Relaxed crystal structures

RuTaO5 (Cc), relaxed in r2SCAN:
{"group": "Cc", "cell": {"a": 12.677, "b": 4.772, "c": 5.393, "beta": 102.84}, "sites": [["Ru", "4a", 0.14, 0.2547, 0.265], ["Ta", "4a", 0.8601, 0.2436, 0.2034], ["O", "4a", -0.0007, 0.0975, 0.2227], ["O", "4a", 0.1048, 0.4464, 0.9617], ["O", "4a", 0.8896, 0.4342, 0.5114], ["O", "4a", 0.2913, 0.4223, 0.3463], ["O", "4a", 0.6986, 0.4305, 0.1064]]}

RuTaO5 (Cc), relaxed in HSE06:
{"group": "Cc", "cell": {"a": 12.632, "b": 4.773, "c": 5.398, "beta": 102.87}, "sites": [["Ru", "4a", 0.14, 0.254, 0.265], ["Ta", "4a", 0.8588, 0.2459, 0.206], ["O", "4a", -0.0014, 0.1048, 0.2249], ["O", "4a", 0.105, 0.4463, 0.9679], ["O", "4a", 0.8872, 0.433, 0.5137], ["O", "4a", 0.2898, 0.422, 0.3498], ["O", "4a", 0.6969, 0.433, 0.1069]]}

IrTaO5 (Cc), relaxed in r2SCAN:
{"group": "Cc", "cell": {"a": 12.81, "b": 4.754, "c": 5.369, "beta": 102.01}, "sites": [["Ir", "4a", 0.14, 0.258, 0.265], ["Ta", "4a", 0.861, 0.2407, 0.192], ["O", "4a", -0.0041, 0.0991, 0.2129], ["O", "4a", 0.0965, 0.4415, 0.945], ["O", "4a", 0.8842, 0.4304, 0.504], ["O", "4a", 0.2881, 0.4234, 0.3391], ["O", "4a", 0.6944, 0.4307, 0.0996]]}

HgTa2O6 (Pbcn), relaxed in r2SCAN:
{"group": "Pbcn", "cell": {"a": 15.175, "b": 6, "c": 5.132}, "sites": [["Hg", "4c", 0, 0.1915, 0.25], ["Ta", "8d", 0.1682, 0.3283, 0.7916], ["O", "8d", 0.1098, 0.4106, 0.4746], ["O", "8d", 0.0884, 0.1318, 0.9207], ["O", "8d", 0.2541, 0.1311, 0.619]]}

RuTaO5 (P21/c), relaxed in r2SCAN:
{"group": "P2_1/c", "cell": {"a": 12.613, "b": 4.775, "c": 5.41, "beta": 102.82}, "sites": [["Ru", "4e", 0.896, 0.0095, 0.2834], ["Ta", "4e", 0.3857, 0.4908, 0.2757], ["O", "4e", 0.7565, 0.8483, 0.2438], ["O", "4e", 0.8599, 0.1939, 0.979], ["O", "4e", 0.0478, 0.1763, 0.3714], ["O", "4e", 0.3547, 0.6888, 0.9732], ["O", "4e", 0.5448, 0.6753, 0.3672]]}

RuTaO5 (P2/m), relaxed in r2SCAN:
{"group": "P2/m", "cell": {"a": 6.184, "b": 3.688, "c": 7.229, "beta": 87.11}, "sites": [["Ru", "2m", 0.2733, 0, 0.0994], ["Ta", "2m", 0.7805, 0, 0.3821], ["O", "1a", 0, 0, 0], ["O", "1g", 0.5, 0, 0.5], ["O", "2m", 0.5841, 0, 0.1505], ["O", "2m", 0.1249, 0, 0.3622], ["O", "2n", 0.2775, 0.5, 0.1083], ["O", "2n", 0.8156, 0.5, 0.3179]]}

RuTaO5 (P2/c), relaxed in r2SCAN:
{"group": "P2/c", "cell": {"a": 12.596, "b": 4.786, "c": 5.385, "beta": 103.43}, "sites": [["Ru", "4g", 0.1367, 0.2559, 0.2917], ["Ta", "4g", 0.3575, 0.7457, 0.2371], ["O", "2e", 0, 0.0878, 0.25], ["O", "2f", 0.5, 0.6, 0.25], ["O", "4g", 0.1011, 0.4421, 0.9798], ["O", "4g", 0.3888, 0.9315, 0.5453], ["O", "4g", 0.2911, 0.4229, 0.3757], ["O", "4g", 0.1975, 0.9259, 0.134]]}

BiTaO5 (P-1), relaxed in r2SCAN:
{"group": "P-1", "cell": {"a": 7.023, "b": 4.94, "c": 5.624, "alpha": 89.89, "beta": 103.23, "gamma": 69.83}, "sites": [["Bi", "2i", 0.2841, 0.1001, 0.2725], ["Ta", "2i", 0.7304, 0.3981, 0.2243], ["O", "2i", 0.9884, 0.0956, 0.2474], ["O", "2i", 0.2015, 0.3293, 0.9427], ["O", "2i", 0.7792, 0.5366, 0.5308], ["O", "2i", 0.5969, 0.1315, 0.3699], ["O", "2i", 0.4119, 0.7086, 0.1144]]}
